Relaxed structures: Fm-3m CaS(100) on P4/nmm SrTiN2(001)

5 cells of CaS(100) on 5 of SrTiN2(001), with [03-1] along [120]; the film is strained by −3.5% and −3.5% in the plane and +1.3% along its normal. The learned potential PET-MAD placed the film on the substrate, for up to three pairs of terminations. DFT then relaxed up to 6 Å on each side of the interface, with the rest of the substrate held and the rest of the film rigid, and the same atoms of each slab alone.

The interface (35 Ca, 60 N, 35 S, 30 Sr and 30 Ti atoms), relaxed in r2SCAN+rVV10:
190
Lattice="3.877 7.7541 0 -7.7541 3.877 0 0 0 56" pbc="T T F"
Sr -3.87 1.942 7.444
Sr 0.007 1.942 7.444
Sr -3.87 5.819 7.444
Sr 0.007 5.819 7.444
Sr -3.87 9.696 7.444
N -5.812 3.877 7.601
N -1.935 3.877 7.601
N -5.812 7.754 7.601
N -1.935 7.754 7.601
N 1.942 7.754 7.601
Ti -5.814 3.88 9.416
Ti -1.937 3.88 9.416
Ti 1.94 3.88 9.416
Ti -1.937 7.757 9.416
Ti 1.941 7.757 9.416
N -0.002 0.002 10.076
N -1.942 1.941 10.078
N -3.879 3.879 10.076
N -0.002 3.879 10.076
N -5.819 5.818 10.078
N -1.942 5.818 10.078
N 1.935 5.818 10.078
N -3.879 7.756 10.076
N -0.002 7.756 10.076
N -1.942 9.695 10.078
Ti -3.877 1.94 10.734
Ti 0 1.94 10.734
Ti -3.877 5.817 10.734
Ti 0 5.817 10.734
Ti -3.877 9.694 10.734
N -3.877 1.939 12.562
N 0 1.938 12.562
N -3.877 5.816 12.562
N 0 5.816 12.562
N -3.877 9.693 12.562
Sr -5.816 3.877 12.669
Sr -1.939 3.877 12.669
Sr 1.939 3.877 12.669
Sr -1.939 7.754 12.669
Sr 1.938 7.754 12.669
Sr -3.877 1.939 15.158
Sr 0 1.938 15.158
Sr -3.877 5.816 15.158
Sr 0 5.816 15.158
Sr -3.877 9.693 15.158
N -5.816 3.877 15.265
N -1.939 3.877 15.265
N 1.939 3.877 15.265
N -1.939 7.754 15.265
N 1.938 7.754 15.265
Ti -5.816 3.877 17.093
Ti -1.939 3.877 17.093
Ti 1.939 3.877 17.093
Ti -1.939 7.754 17.093
Ti 1.938 7.754 17.093
N 0 0 17.76
N -1.939 1.938 17.76
N -3.877 3.877 17.76
N 0 3.877 17.76
N -5.816 5.816 17.76
N -1.939 5.816 17.76
N 1.939 5.816 17.76
N -3.877 7.754 17.76
N 0 7.754 17.76
N -1.939 9.693 17.76
Ti -3.877 1.939 18.426
Ti 0 1.938 18.426
Ti -3.877 5.816 18.426
Ti 0 5.816 18.426
Ti -3.877 9.693 18.426
N -3.877 1.939 20.254
N 0 1.938 20.254
N -3.877 5.816 20.254
N 0 5.816 20.254
N -3.877 9.693 20.254
Sr -5.816 3.877 20.361
Sr -1.939 3.877 20.361
Sr 1.939 3.877 20.361
Sr -1.939 7.754 20.361
Sr 1.938 7.754 20.361
Sr -3.877 1.939 22.851
Sr 0 1.938 22.851
Sr -3.877 5.816 22.851
Sr 0 5.816 22.851
Sr -3.877 9.693 22.851
N -5.816 3.877 22.957
N -1.939 3.877 22.957
N 1.939 3.877 22.957
N -1.939 7.754 22.957
N 1.938 7.754 22.957
Ti -5.815 3.877 24.765
Ti -1.934 3.881 24.783
Ti 1.935 3.881 24.783
Ti -1.934 7.75 24.783
Ti 1.934 7.75 24.783
N -1.939 1.938 25.418
N -3.87 3.885 25.391
N -5.824 5.822 25.391
N 3.871 7.745 25.39
N -3.877 7.754 25.418
N -1.929 9.686 25.391
N -0.003 3.893 25.512
N -1.921 5.818 25.514
N 1.922 5.812 25.511
N 0.003 7.737 25.513
Ti 0.009 1.914 26.09
Ti -3.885 1.962 26.091
Ti -3.901 5.807 26.091
Ti -3.853 9.701 26.09
Ti 0.001 5.815 26.186
N -0.021 1.846 27.884
N -3.855 2.029 27.886
N -3.969 5.837 27.886
N -3.786 9.671 27.884
Sr -1.87 3.814 28.02
Sr -2.001 7.684 28.021
Sr -5.752 7.822 28.021
Sr 1.869 7.818 28.022
Sr -5.815 3.875 28.14
N 0.002 5.813 28.073
Ca 0.007 5.805 30.654
S -0.399 3.123 31.169
S -5.807 3.865 31.241
S 2.689 5.396 31.168
S -2.672 6.21 31.168
S 0.416 8.484 31.168
Ca -0.747 0.406 31.37
Ca -3.113 3.446 31.37
Ca -5.388 6.559 31.368
Ca -2.348 8.925 31.372
S -0.759 0.391 34.124
Ca -0.372 3.133 34.089
S -3.101 3.461 34.124
Ca 2.679 5.421 34.09
S 0.009 5.803 34.146
Ca -2.661 6.184 34.09
S -5.403 6.571 34.124
Ca 0.39 8.473 34.091
S -2.333 8.912 34.125
Ca -5.807 3.865 34.16
S -0.379 3.089 36.986
Ca -3.093 3.477 36.986
S -5.807 3.864 36.986
Ca 0.009 5.803 36.986
S -2.705 6.191 36.986
Ca -5.419 6.578 36.986
Ca 3.111 8.129 36.986
S 0.397 8.517 36.986
Ca -2.317 8.905 36.986
S -5.031 9.292 36.986
Ca -0.379 3.089 39.866
S -3.093 3.477 39.866
Ca -5.807 3.864 39.866
S 0.009 5.803 39.866
Ca -2.705 6.191 39.866
S -5.419 6.578 39.866
S 3.111 8.129 39.866
Ca 0.397 8.517 39.866
S -2.317 8.905 39.866
Ca -5.031 9.292 39.866
S -0.379 3.089 42.745
Ca -3.093 3.477 42.745
S -5.807 3.864 42.745
Ca 0.009 5.803 42.745
S -2.705 6.191 42.745
Ca -5.419 6.578 42.745
Ca 3.111 8.129 42.745
S 0.397 8.517 42.745
Ca -2.317 8.905 42.745
S -5.031 9.292 42.745
Ca -0.373 3.09 45.631
S -3.088 3.478 45.599
Ca -5.801 3.865 45.631
S 0.014 5.804 45.599
Ca -2.7 6.191 45.631
S -5.414 6.579 45.599
S 3.115 8.13 45.599
Ca 0.402 8.517 45.631
S -2.313 8.905 45.599
Ca -5.026 9.293 45.631
Ca -3.087 3.475 48.429
Ca 0.015 5.802 48.429
Ca -5.413 6.577 48.429
Ca 3.116 8.128 48.429
Ca -2.312 8.903 48.429
S -0.373 3.089 48.517
S -5.801 3.864 48.517
S -2.699 6.19 48.517
S 0.403 8.517 48.517
S -5.025 9.292 48.517

The strained slab of Fm-3m CaS(100) alone (35 Ca and 35 S atoms), relaxed in r2SCAN+rVV10:
70
Lattice="3.877 7.7541 0 -7.7541 3.877 0 0 0 30.72" pbc="T T F"
S -0.375 3.083 6.707
S -5.803 3.859 6.707
S -2.702 6.185 6.707
S 0.4 8.511 6.707
S -5.028 9.287 6.707
Ca -3.089 3.471 6.804
Ca 0.012 5.797 6.804
Ca -5.416 6.573 6.804
Ca 3.114 8.123 6.804
Ca -2.314 8.899 6.804
Ca -0.377 3.084 9.596
S -3.091 3.472 9.618
Ca -5.805 3.86 9.596
S 0.011 5.798 9.618
Ca -2.703 6.186 9.596
S -5.417 6.573 9.618
S 3.113 8.124 9.618
Ca 0.399 8.512 9.596
S -2.315 8.9 9.618
Ca -5.029 9.287 9.596
S -0.378 3.085 12.479
Ca -3.092 3.473 12.479
S -5.806 3.861 12.479
Ca 0.01 5.799 12.479
S -2.704 6.187 12.479
Ca -5.418 6.575 12.479
Ca 3.111 8.125 12.479
S 0.397 8.513 12.479
Ca -2.317 8.901 12.479
S -5.031 9.289 12.479
Ca -0.378 3.085 15.358
S -3.092 3.473 15.358
Ca -5.806 3.861 15.358
S 0.01 5.799 15.358
Ca -2.704 6.187 15.358
S -5.418 6.575 15.358
S 3.111 8.125 15.358
Ca 0.397 8.513 15.358
S -2.317 8.901 15.358
Ca -5.031 9.289 15.358
S -0.378 3.085 18.237
Ca -3.092 3.473 18.237
S -5.806 3.861 18.237
Ca 0.01 5.799 18.237
S -2.704 6.187 18.237
Ca -5.418 6.575 18.237
Ca 3.111 8.125 18.237
S 0.397 8.513 18.237
Ca -2.317 8.901 18.237
S -5.031 9.289 18.237
Ca -0.373 3.086 21.123
S -3.088 3.474 21.091
Ca -5.801 3.861 21.123
S 0.014 5.8 21.091
Ca -2.699 6.188 21.123
S -5.414 6.575 21.091
S 3.116 8.126 21.091
Ca 0.403 8.514 21.123
S -2.312 8.902 21.091
Ca -5.025 9.289 21.123
Ca -3.087 3.472 23.922
Ca 0.015 5.798 23.922
Ca -5.413 6.573 23.922
Ca 3.117 8.124 23.922
Ca -2.311 8.899 23.922
S -0.372 3.085 24.009
S -5.8 3.86 24.009
S -2.699 6.186 24.009
S 0.403 8.513 24.009
S -5.025 9.288 24.009
